Relaxed point defects in Zr3Sn7O20 (P2/m)

Each is one defect in a periodic cell, named by the atoms that it adds and removes. Nearby atoms may have rearranged, and its site needn't be the most stable one. Unless it was free, the lattice is the bulk crystal's, which may come from another functional.

One interstitial Sn atom (O120Sn43Zr18, charge +2), loosely relaxed in r2SCAN:
181
Lattice="-0.0108 0 -9.6037 0 -9.6353 0 -24.0119 0 -0.1109" pbc="T T T"
Sn -16.83 -9.634 -9.657
Zr -19.115 -6.414 -9.691
Zr -0.062 -6.42 -9.595
Zr -0.062 -3.214 -9.596
Zr -19.834 -0.001 -9.466
O -15.471 -8.217 -8.835
O -15.373 -4.819 -8.768
O -10.567 -4.818 -8.766
O -15.473 -1.426 -8.834
O -10.535 -8.024 -8.736
O -5.774 -8.027 -8.692
O -20.191 -7.865 -8.664
O -20.077 -4.816 -8.747
O -5.766 -4.818 -8.69
O -0.969 -4.817 -8.657
O -20.192 -1.771 -8.664
O -10.535 -1.612 -8.736
O -5.774 -1.608 -8.692
O -0.896 -8.067 -8.617
O -0.896 -1.568 -8.617
O -22.253 0 -8.444
O -12.975 -6.459 -8.173
O -22.567 -6.409 -8.22
O -8.17 -6.421 -8.207
O -3.325 -6.431 -8.189
O -22.567 -3.226 -8.22
O -12.974 -3.173 -8.173
O -8.17 -3.215 -8.207
O -3.325 -3.204 -8.189
O -8.168 0 -8.201
O -3.331 0 -8.183
O -12.841 -9.633 -8.09
O -17.678 -6.467 -8.146
O -17.678 -3.168 -8.148
O -17.896 -9.634 -7.982
Sn -7.254 -8.025 -7.268
Sn -21.616 -4.817 -7.328
Sn -16.771 -4.819 -7.255
Sn -11.998 -4.817 -7.306
Sn -7.254 -4.818 -7.268
Sn -7.254 -1.61 -7.268
Sn -21.687 -7.991 -7.248
Sn -11.901 -8.001 -7.215
Sn -2.44 -8.032 -7.227
Sn -2.451 -4.818 -7.224
Sn -21.686 -1.645 -7.247
Sn -11.901 -1.632 -7.215
Sn -2.44 -1.604 -7.227
Sn -16.734 -1.666 -7.051
Sn -16.734 -7.973 -7.048
O -20.664 0 -6.425
O -20.721 -6.408 -6.33
O -15.776 -6.369 -6.307
O -11.045 -6.385 -6.328
O -6.329 -6.423 -6.333
O -1.5 -6.423 -6.289
O -15.778 -3.269 -6.305
O -20.721 -3.227 -6.329
O -11.045 -3.25 -6.329
O -6.328 -3.213 -6.333
O -1.5 -3.211 -6.289
O -15.809 -0.003 -6.296
O -11.028 0 -6.299
O -6.336 0 -6.327
O -1.528 0 -6.26
O -23.083 -4.818 -5.862
O -23.119 -8.07 -5.846
O -13.404 -8.02 -5.804
O -8.686 -8.015 -5.806
O -3.901 -8.026 -5.792
O -18.274 -4.817 -5.813
O -13.41 -4.816 -5.809
O -8.67 -4.817 -5.787
O -3.901 -4.818 -5.79
O -23.119 -1.564 -5.846
O -13.404 -1.614 -5.804
O -8.687 -1.62 -5.806
O -3.901 -1.61 -5.792
O -18.236 -8.014 -5.698
O -18.236 -1.62 -5.701
Zr -19.259 -6.399 -4.866
Sn -14.286 -6.405 -4.867
Sn -9.593 -6.411 -4.859
Zr -19.258 -3.234 -4.867
Sn -14.288 -3.231 -4.866
Sn -9.593 -3.225 -4.859
Zr -19.276 0 -4.872
Sn -14.27 0 -4.881
Sn -9.559 -0.001 -4.877
Zr -4.849 0 -4.852
Zr -4.858 -6.424 -4.846
Zr -0.038 -6.404 -4.814
Zr -4.858 -3.212 -4.846
Zr -0.038 -3.231 -4.814
Zr -0.119 0 -4.747
O -15.296 -8.021 -4.035
O -10.506 -8.038 -3.951
O -15.295 -1.618 -4.032
O -10.507 -1.599 -3.951
O -20.185 -8.037 -3.935
O -5.765 -8.034 -3.89
O -20.155 -4.817 -3.898
O -15.27 -4.82 -3.919
O -10.523 -4.818 -3.923
O -5.772 -4.818 -3.893
O -0.961 -4.817 -3.859
O -20.185 -1.597 -3.936
O -5.765 -1.602 -3.89
O -0.95 -7.994 -3.828
O -0.951 -1.64 -3.828
O -12.912 -9.634 -3.352
O -22.535 -6.383 -3.432
O -17.764 -6.375 -3.36
O -12.886 -6.42 -3.389
O -8.158 -6.426 -3.397
O -3.347 -6.421 -3.37
O -22.536 -3.25 -3.431
O -17.767 -3.26 -3.357
O -12.887 -3.214 -3.388
O -8.158 -3.21 -3.397
O -3.347 -3.214 -3.37
O -22.562 0 -3.433
O -17.736 -0.001 -3.399
O -8.153 0 -3.401
O -3.318 0 -3.384
Sn -16.765 -7.983 -2.67
Sn -16.764 -1.656 -2.666
Sn -21.672 -7.998 -2.534
Sn -11.914 -8.011 -2.495
Sn -7.246 -8.03 -2.458
Sn -16.698 -4.819 -2.458
Sn -7.249 -4.818 -2.461
Sn -21.671 -1.637 -2.534
Sn -11.915 -1.623 -2.495
Sn -7.246 -1.606 -2.458
Sn -2.454 -8.021 -2.42
Sn -21.596 -4.816 -2.438
Sn -11.963 -4.817 -2.443
Sn -2.447 -4.818 -2.425
Sn -2.454 -1.614 -2.42
O -15.719 -0.004 -1.706
O -20.609 -6.461 -1.562
O -20.607 -3.174 -1.562
O -20.741 0 -1.582
O -15.88 -6.489 -1.527
O -11.04 -6.418 -1.529
O -6.326 -6.426 -1.521
O -1.509 -6.421 -1.47
O -15.88 -3.153 -1.526
O -11.04 -3.218 -1.529
O -6.326 -3.21 -1.521
O -1.509 -3.213 -1.47
O -11.137 0 -1.451
O -6.328 0 -1.517
O -1.478 0 -1.496
O -23.074 -8.005 -1.06
O -23.073 -1.63 -1.06
O -8.702 -8.036 -1.008
O -3.894 -8.036 -0.982
O -13.398 -7.945 -1.033
O -23.043 -4.817 -1.005
O -18.172 -4.819 -0.982
O -13.486 -4.815 -1.018
O -8.674 -4.818 -0.986
O -3.899 -4.818 -0.986
O -13.4 -1.687 -1.033
O -8.702 -1.599 -1.008
O -3.894 -1.599 -0.982
O -18.167 -8.25 -0.843
O -18.166 -1.384 -0.843
Sn -13.913 -9.633 -0.122
Sn -14.389 -6.414 -0.069
Sn -9.595 -6.421 -0.065
Zr -19.102 -3.22 -0.088
Sn -14.39 -3.218 -0.067
Sn -9.595 -3.215 -0.065
Sn -9.595 -0.001 -0.054
Zr -0.02 0 -0.053
Zr -4.845 -6.422 -0.043
Zr -4.845 -3.213 -0.043
Zr -4.852 0 -0.034

One interstitial Sn atom (O120Sn43Zr18, charge +3, atomic moments summing to 0.9 μB), loosely relaxed in r2SCAN:
181
Lattice="-0.0108 0 -9.6037 0 -9.6353 0 -24.0119 0 -0.1109" pbc="T T T"
Sn -16.833 0 -9.661
Zr -0.064 -6.419 -9.597
Zr -0.064 -3.215 -9.597
Zr -19.85 0.001 -9.468
O -15.461 -8.225 -8.845
O -15.369 -4.818 -8.775
O -10.587 -4.818 -8.772
O -15.461 -1.414 -8.844
O -10.555 -8.025 -8.743
O -5.782 -8.027 -8.695
O -20.17 -7.864 -8.656
O -20.06 -4.817 -8.74
O -5.773 -4.818 -8.692
O -0.963 -4.817 -8.655
O -20.171 -1.77 -8.656
O -10.555 -1.612 -8.743
O -5.782 -1.608 -8.695
O -0.889 -8.067 -8.615
O -0.889 -1.568 -8.615
O -22.228 0.001 -8.454
O -17.656 -6.476 -8.151
O -12.992 -6.463 -8.168
O -22.552 -6.41 -8.226
O -8.183 -6.422 -8.203
O -3.326 -6.431 -8.192
O -22.552 -3.225 -8.226
O -17.655 -3.158 -8.152
O -12.991 -3.172 -8.168
O -8.184 -3.215 -8.203
O -3.326 -3.204 -8.192
O -8.182 -0.001 -8.196
O -3.33 0 -8.187
O -12.86 0.001 -8.083
O -17.872 0 -7.977
Sn -7.255 -8.026 -7.268
Sn -21.62 -4.818 -7.324
Sn -16.766 -4.818 -7.257
Sn -12.003 -4.817 -7.305
Sn -7.255 -4.818 -7.269
Sn -7.255 -1.61 -7.268
Sn -21.684 -7.991 -7.247
Sn -11.904 -8.004 -7.214
Sn -2.443 -8.032 -7.228
Sn -2.455 -4.818 -7.226
Sn -21.684 -1.644 -7.248
Sn -11.904 -1.631 -7.214
Sn -2.443 -1.603 -7.228
Sn -16.726 -7.973 -7.048
Sn -16.726 -1.663 -7.047
O -20.653 0 -6.419
O -20.708 -6.408 -6.331
O -15.76 -6.372 -6.316
O -11.057 -6.385 -6.331
O -6.339 -6.423 -6.331
O -1.501 -6.424 -6.29
O -15.761 -3.265 -6.316
O -11.058 -3.25 -6.331
O -20.709 -3.227 -6.33
O -6.339 -3.213 -6.331
O -1.501 -3.211 -6.29
O -15.793 -0.001 -6.307
O -11.039 0 -6.301
O -6.348 0 -6.324
O -1.53 0 -6.262
O -23.08 -4.818 -5.861
O -23.114 -8.07 -5.847
O -13.403 -8.021 -5.796
O -8.701 -8.015 -5.81
O -3.907 -8.026 -5.796
O -18.255 -4.817 -5.814
O -13.409 -4.817 -5.801
O -8.684 -4.818 -5.792
O -3.908 -4.818 -5.793
O -23.114 -1.566 -5.847
O -13.404 -1.613 -5.796
O -8.701 -1.621 -5.81
O -3.907 -1.61 -5.796
O -18.216 -8.016 -5.694
O -18.217 -1.618 -5.695
Zr -19.255 -6.399 -4.867
Sn -14.286 -6.405 -4.863
Sn -9.595 -6.41 -4.861
Zr -19.255 -3.235 -4.867
Sn -14.286 -3.23 -4.863
Sn -9.595 -3.225 -4.861
Zr -19.275 0.001 -4.869
Sn -14.267 0 -4.877
Sn -9.56 -0.001 -4.878
Zr -4.85 0 -4.853
Zr -4.86 -6.424 -4.846
Zr -0.045 -6.404 -4.816
Zr -4.86 -3.211 -4.846
Zr -0.045 -3.23 -4.816
Zr -0.123 0 -4.751
O -15.298 -8.023 -4.034
O -10.525 -8.038 -3.96
O -15.298 -1.615 -4.034
O -10.525 -1.599 -3.96
O -20.165 -8.035 -3.928
O -5.773 -8.035 -3.891
O -20.132 -4.817 -3.891
O -15.272 -4.819 -3.923
O -10.54 -4.818 -3.931
O -5.78 -4.818 -3.895
O -0.958 -4.817 -3.856
O -20.165 -1.599 -3.928
O -5.773 -1.601 -3.891
O -0.946 -7.995 -3.825
O -0.946 -1.64 -3.826
O -22.521 -6.383 -3.441
O -17.747 -6.377 -3.355
O -12.902 -6.423 -3.374
O -8.172 -6.426 -3.392
O -3.347 -6.421 -3.372
O -22.521 -3.252 -3.44
O -17.748 -3.258 -3.354
O -12.902 -3.212 -3.374
O -8.172 -3.21 -3.392
O -3.348 -3.215 -3.372
O -22.55 0 -3.442
O -17.713 0 -3.394
O -8.168 -0.001 -3.396
O -3.318 0 -3.386
O -12.925 0 -3.339
Sn -16.759 -7.982 -2.659
Sn -16.759 -1.655 -2.658
Sn -21.673 -7.997 -2.539
Sn -11.914 -8.012 -2.493
Sn -7.249 -8.03 -2.457
Sn -16.695 -4.819 -2.455
Sn -7.252 -4.818 -2.46
Sn -21.673 -1.638 -2.539
Sn -11.915 -1.623 -2.492
Sn -7.249 -1.606 -2.457
Sn -2.457 -8.022 -2.42
Sn -21.595 -4.817 -2.443
Sn -11.962 -4.817 -2.443
Sn -2.45 -4.818 -2.424
Sn -2.457 -1.614 -2.421
O -15.701 -0.001 -1.692
O -20.599 -6.461 -1.561
O -20.598 -3.174 -1.562
O -20.733 0 -1.589
O -15.863 -6.486 -1.528
O -11.053 -6.419 -1.526
O -6.339 -6.426 -1.517
O -1.509 -6.422 -1.47
O -15.863 -3.152 -1.529
O -11.053 -3.217 -1.526
O -6.339 -3.21 -1.517
O -1.509 -3.213 -1.47
O -6.342 0 -1.514
O -1.478 0 -1.496
O -11.155 0 -1.446
O -23.067 -8.006 -1.06
O -23.066 -1.629 -1.06
O -13.404 -7.951 -1.022
O -8.72 -8.037 -1.012
O -3.901 -8.036 -0.985
O -23.036 -4.817 -1.007
O -18.153 -4.818 -0.977
O -13.484 -4.817 -1.012
O -8.691 -4.818 -0.99
O -3.906 -4.818 -0.989
O -13.404 -1.682 -1.022
O -8.72 -1.599 -1.011
O -3.9 -1.599 -0.985
O -18.146 -8.248 -0.854
O -18.145 -1.387 -0.853
Sn -13.917 -9.634 -0.118
Zr -19.108 -6.411 -0.09
Sn -14.386 -6.415 -0.07
Sn -9.598 -6.421 -0.064
Zr -19.107 -3.224 -0.09
Sn -14.387 -3.219 -0.069
Sn -9.598 -3.215 -0.064
Sn -9.598 -0.001 -0.052
Zr -0.024 0 -0.056
Zr -4.847 -6.423 -0.044
Zr -4.847 -3.213 -0.044
Zr -4.854 0 -0.035

O in place of one Zr atom (O121Sn42Zr17, charge -2), loosely relaxed in r2SCAN:
180
Lattice="-0.0108 0 -9.6037 0 -9.6353 0 -24.0119 0 -0.1109" pbc="T T T"
Zr -19.195 -9.628 -9.669
Zr -19.167 -6.415 -9.691
Sn -14.382 -6.424 -9.662
Sn -14.386 -3.213 -9.659
Sn -14.382 -0.004 -9.666
Zr -4.875 -6.425 -9.613
Zr -0.132 -6.436 -9.507
O -10.605 -8.031 -8.75
O -10.607 -1.609 -8.752
O -20.041 -7.995 -8.694
O -15.303 -8.034 -8.744
O -5.856 -8.042 -8.707
O -20.071 -4.806 -8.736
O -15.302 -4.82 -8.737
O -10.606 -4.82 -8.749
O -5.875 -4.811 -8.723
O -20.081 -1.629 -8.732
O -15.304 -1.604 -8.739
O -5.849 -1.606 -8.713
O -0.977 -4.814 -8.609
O -22.318 -9.504 -8.47
O -1.054 -7.786 -8.518
O -0.995 -1.743 -8.537
O -22.473 -6.376 -8.243
O -17.646 -6.421 -8.199
O -12.955 -6.426 -8.177
O -8.249 -6.426 -8.175
O -22.479 -3.207 -8.248
O -17.647 -3.215 -8.213
O -12.955 -3.214 -8.177
O -8.253 -3.214 -8.173
O -17.661 -0.006 -8.193
O -12.954 -0.002 -8.179
O -8.254 -0.004 -8.177
O -3.43 -9.631 -8.124
O -3.471 -6.395 -8.099
O -3.447 -3.232 -8.118
Sn -16.741 -8.031 -7.273
Sn -12.017 -8.032 -7.261
Sn -7.292 -8.033 -7.255
Sn -21.587 -7.939 -7.291
Sn -21.594 -4.791 -7.313
Sn -16.753 -4.813 -7.262
Sn -12.017 -4.82 -7.261
Sn -7.289 -4.818 -7.251
Sn -21.607 -1.618 -7.348
Sn -16.753 -1.614 -7.266
Sn -12.017 -1.607 -7.261
Sn -7.286 -1.609 -7.26
Sn -2.465 -8.028 -7.191
Sn -2.452 -4.815 -7.205
Sn -2.429 -1.6 -7.221
O -20.704 -9.625 -6.431
O -20.656 -3.198 -6.351
O -20.628 -6.382 -6.348
O -15.812 -6.424 -6.33
O -11.097 -6.426 -6.337
O -6.389 -6.425 -6.313
O -15.801 -3.212 -6.338
O -11.097 -3.214 -6.337
O -6.388 -3.214 -6.315
O -15.814 -0.005 -6.332
O -11.095 -0.002 -6.338
O -6.401 -0.003 -6.318
O -1.575 -9.627 -6.199
O -1.605 -6.394 -6.157
O -1.584 -3.238 -6.184
O -23.071 -8.024 -5.885
O -23.072 -4.848 -5.877
O -23.081 -1.566 -5.934
O -18.211 -8.032 -5.843
O -13.451 -8.032 -5.782
O -8.747 -8.031 -5.787
O -3.974 -8.027 -5.789
O -18.207 -4.8 -5.806
O -13.447 -4.82 -5.779
O -8.746 -4.82 -5.786
O -3.964 -4.821 -5.771
O -18.223 -1.635 -5.827
O -13.447 -1.606 -5.779
O -8.745 -1.609 -5.789
O -3.957 -1.608 -5.804
Zr -19.153 -6.417 -4.875
Sn -14.379 -6.426 -4.861
Sn -9.651 -6.426 -4.859
Zr -24.011 -3.213 -4.945
Sn -14.376 -3.212 -4.863
Sn -9.65 -3.213 -4.86
Zr -19.161 -0.012 -4.933
Sn -14.382 -0.002 -4.861
Sn -9.648 -0.004 -4.861
Zr -0.039 -9.629 -4.794
Zr -4.854 -6.424 -4.819
Zr -0.044 -6.421 -4.796
Zr -19.222 -3.234 -4.84
Zr -4.837 -3.207 -4.829
Zr -4.858 -0.007 -4.833
O -20.079 -8.046 -3.966
O -20.096 -1.574 -3.959
O -15.301 -8.031 -3.94
O -10.598 -8.033 -3.947
O -5.841 -8.028 -3.899
O -0.949 -8.027 -3.871
O -20.107 -4.865 -3.921
O -15.299 -4.817 -3.941
O -10.599 -4.82 -3.947
O -5.827 -4.816 -3.887
O -15.305 -1.609 -3.942
O -10.598 -1.608 -3.947
O -5.844 -1.614 -3.907
O -0.901 -1.629 -3.859
O -0.905 -4.798 -3.824
O -22.408 -3.266 -3.577
O -22.485 -9.624 -3.455
O -22.54 -6.498 -3.377
O -17.644 -6.425 -3.396
O -12.949 -6.426 -3.378
O -8.238 -6.426 -3.379
O -3.358 -6.439 -3.357
O -17.668 -3.214 -3.385
O -12.949 -3.213 -3.378
O -8.241 -3.215 -3.376
O -3.358 -3.197 -3.365
O -17.659 0 -3.425
O -12.951 -0.002 -3.377
O -8.239 -0.004 -3.376
O -3.403 -0.011 -3.399
Sn -21.53 -8.073 -2.511
Sn -16.741 -8.036 -2.464
Sn -12.012 -8.032 -2.46
Sn -21.655 -4.839 -2.454
Sn -16.725 -4.817 -2.462
Sn -12.012 -4.819 -2.459
Sn -7.283 -4.819 -2.451
Sn -21.588 -1.638 -2.531
Sn -16.748 -1.603 -2.469
Sn -12.012 -1.607 -2.46
Sn -2.418 -8.065 -2.382
Sn -7.282 -8.034 -2.448
Sn -2.429 -4.822 -2.419
Sn -7.279 -1.609 -2.45
Sn -2.387 -1.581 -2.381
O -20.615 -6.448 -1.573
O -20.543 -3.261 -1.64
O -20.586 -0.032 -1.59
O -1.565 -9.629 -1.505
O -15.789 -6.43 -1.541
O -11.092 -6.425 -1.537
O -6.394 -6.425 -1.51
O -1.494 -6.431 -1.498
O -15.793 -3.206 -1.541
O -11.09 -3.213 -1.538
O -6.386 -3.216 -1.514
O -1.572 -3.236 -1.459
O -15.794 -0.002 -1.548
O -11.091 -0.002 -1.537
O -6.381 -0.003 -1.515
O -22.973 -1.904 -1.206
O -18.191 -8.039 -1.016
O -13.439 -8.032 -0.976
O -8.742 -8.032 -0.986
O -3.97 -8.008 -0.99
O -23.076 -4.855 -1.03
O -18.157 -4.829 -1.006
O -13.442 -4.817 -0.979
O -8.744 -4.82 -0.986
O -3.943 -4.835 -0.992
O -18.179 -1.583 -1.004
O -13.439 -1.609 -0.977
O -8.74 -1.608 -0.986
O -3.967 -1.62 -0.998
O -22.787 -8.07 -0.769
O -23.136 -9.312 -0.131
Sn -9.646 -6.425 -0.058
Zr -19.155 -3.214 -0.124
Sn -9.646 -3.214 -0.059
Sn -9.647 -0.003 -0.059
Zr -4.842 -3.214 -0.027
Zr -0.041 -3.059 -0.007
Zr -4.823 -0.004 -0.032

O in place of one Zr atom (O121Sn42Zr17, charge -4), loosely relaxed in r2SCAN:
180
Lattice="-0.0108 0 -9.6037 0 -9.6353 0 -24.0119 0 -0.1109" pbc="T T T"
Zr -19.187 -6.568 -9.689
Zr -19.187 -3.063 -9.687
Zr -0.011 -6.421 -9.571
Zr -0.01 -3.214 -9.572
O -18.392 -0.013 -9.141
O -15.279 -8.032 -8.727
O -10.564 -8.031 -8.737
O -5.825 -8.027 -8.717
O -1.02 -8.044 -8.684
O -20.106 -4.815 -8.721
O -15.279 -4.817 -8.735
O -10.564 -4.818 -8.737
O -5.822 -4.817 -8.716
O -1.062 -4.817 -8.7
O -15.278 -1.602 -8.726
O -10.564 -1.605 -8.737
O -5.825 -1.607 -8.717
O -1.019 -1.59 -8.683
O -20.262 -7.797 -8.635
O -20.27 -1.835 -8.639
O -22.624 -9.634 -8.181
O -22.664 -6.385 -8.161
O -17.607 -6.439 -8.204
O -12.93 -6.424 -8.203
O -8.206 -6.423 -8.19
O -22.667 -3.251 -8.16
O -17.608 -3.193 -8.203
O -12.93 -3.21 -8.203
O -8.206 -3.212 -8.19
O -12.931 0.001 -8.203
O -8.206 0 -8.189
O -3.413 -6.427 -8.144
O -3.413 -3.208 -8.144
O -3.414 0 -8.146
O -17.663 -0.002 -7.975
Sn -21.609 -8.025 -7.276
Sn -12.028 -8.029 -7.272
Sn -7.276 -8.03 -7.261
Sn -21.542 -4.818 -7.331
Sn -16.788 -4.817 -7.298
Sn -12.028 -4.817 -7.272
Sn -7.274 -4.817 -7.262
Sn -21.612 -1.61 -7.276
Sn -12.028 -1.606 -7.273
Sn -7.276 -1.605 -7.261
Sn -16.71 -7.972 -7.215
Sn -2.427 -8.031 -7.221
Sn -2.437 -4.817 -7.213
Sn -16.707 -1.662 -7.213
Sn -2.427 -1.604 -7.221
O -11.06 -6.424 -6.361
O -11.06 -3.21 -6.361
O -11.071 0 -6.353
O -15.777 -9.633 -6.335
O -15.774 -6.378 -6.322
O -6.348 -6.424 -6.334
O -1.544 -6.422 -6.273
O -15.774 -3.256 -6.321
O -6.348 -3.211 -6.334
O -1.544 -3.213 -6.273
O -20.741 0 -6.281
O -6.345 0 -6.335
O -1.565 0 -6.264
O -20.786 -6.4 -6.225
O -20.786 -3.234 -6.225
O -23.142 -8.042 -5.876
O -23.116 -4.818 -5.862
O -18.289 -4.818 -5.894
O -23.143 -1.593 -5.876
O -18.219 -8.008 -5.817
O -13.424 -8.017 -5.777
O -8.703 -8.03 -5.784
O -3.931 -8.026 -5.79
O -13.399 -4.817 -5.761
O -8.701 -4.817 -5.782
O -3.933 -4.818 -5.786
O -18.218 -1.625 -5.816
O -13.425 -1.616 -5.777
O -8.703 -1.605 -5.784
O -3.931 -1.609 -5.79
Sn -14.363 -9.634 -4.86
Zr -23.975 -6.417 -4.916
Zr -19.178 -6.416 -4.867
Sn -9.65 -6.423 -4.87
Zr -23.975 -3.218 -4.915
Zr -19.177 -3.219 -4.868
Sn -9.65 -3.212 -4.87
Zr -19.172 0.001 -4.882
Sn -9.65 0 -4.87
Sn -14.377 -6.407 -4.832
Zr -4.848 -6.425 -4.834
Sn -14.377 -3.227 -4.832
Zr -4.848 -3.21 -4.834
Zr -4.84 0 -4.84
Zr -0.011 0 -4.771
O -20.098 -8.03 -3.929
O -15.256 -8.033 -3.938
O -10.556 -8.03 -3.938
O -5.815 -8.032 -3.911
O -1.003 -8.012 -3.876
O -20.085 -4.816 -3.877
O -15.238 -4.818 -3.889
O -10.556 -4.818 -3.936
O -5.818 -4.817 -3.911
O -0.981 -4.818 -3.867
O -20.098 -1.604 -3.929
O -15.256 -1.601 -3.938
O -10.556 -1.606 -3.937
O -5.815 -1.602 -3.911
O -1.004 -1.623 -3.876
O -17.556 -6.375 -3.555
O -17.553 -3.259 -3.56
O -17.587 -9.633 -3.511
O -22.581 0 -3.467
O -22.536 -6.441 -3.438
O -12.89 -6.427 -3.391
O -8.204 -6.424 -3.396
O -3.394 -6.422 -3.35
O -22.535 -3.194 -3.438
O -12.889 -3.207 -3.39
O -8.204 -3.211 -3.396
O -3.394 -3.213 -3.35
O -12.896 0.001 -3.397
O -8.205 0 -3.395
O -3.388 0 -3.352
Sn -16.754 -8.02 -2.504
Sn -12.001 -8.031 -2.454
Sn -7.276 -8.03 -2.463
Sn -21.6 -4.817 -2.475
Sn -12.002 -4.817 -2.453
Sn -7.276 -4.817 -2.463
Sn -16.754 -1.613 -2.507
Sn -12 -1.604 -2.454
Sn -7.276 -1.605 -2.463
Sn -21.548 -8.06 -2.439
Sn -2.416 -8.028 -2.413
Sn -16.798 -4.816 -2.426
Sn -2.415 -4.817 -2.419
Sn -21.547 -1.574 -2.438
Sn -2.416 -1.606 -2.413
O -15.708 -6.409 -1.612
O -11.037 -6.425 -1.55
O -15.709 -3.223 -1.613
O -11.037 -3.21 -1.551
O -15.765 0 -1.586
O -11.039 0 -1.551
O -20.76 -6.406 -1.534
O -6.343 -6.424 -1.538
O -1.555 -6.422 -1.464
O -20.762 -3.229 -1.532
O -6.343 -3.211 -1.538
O -1.556 -3.213 -1.464
O -20.807 0.001 -1.507
O -6.346 0 -1.536
O -1.535 0 -1.476
O -18.197 -7.752 -1.257
O -18.205 -1.89 -1.27
O -23.165 -8 -1.083
O -23.154 -4.818 -1.078
O -23.166 -1.634 -1.083
O -13.398 -8.033 -0.963
O -8.69 -8.029 -0.972
O -3.928 -8.032 -0.992
O -18.223 -4.817 -1.016
O -8.689 -4.817 -0.973
O -3.931 -4.818 -0.994
O -13.397 -1.6 -0.963
O -8.69 -1.605 -0.973
O -3.928 -1.603 -0.992
O -13.374 -4.817 -0.946
Sn -14.389 -6.42 -0.081
Sn -9.635 -6.423 -0.056
Sn -14.389 -3.213 -0.082
Sn -9.635 -3.212 -0.056
Zr -23.956 0 -0.117
Sn -14.395 0.001 -0.081
Sn -9.635 0 -0.057
Zr -4.84 -6.423 -0.042
Zr -4.839 -3.212 -0.042
Zr -4.844 0 -0.037
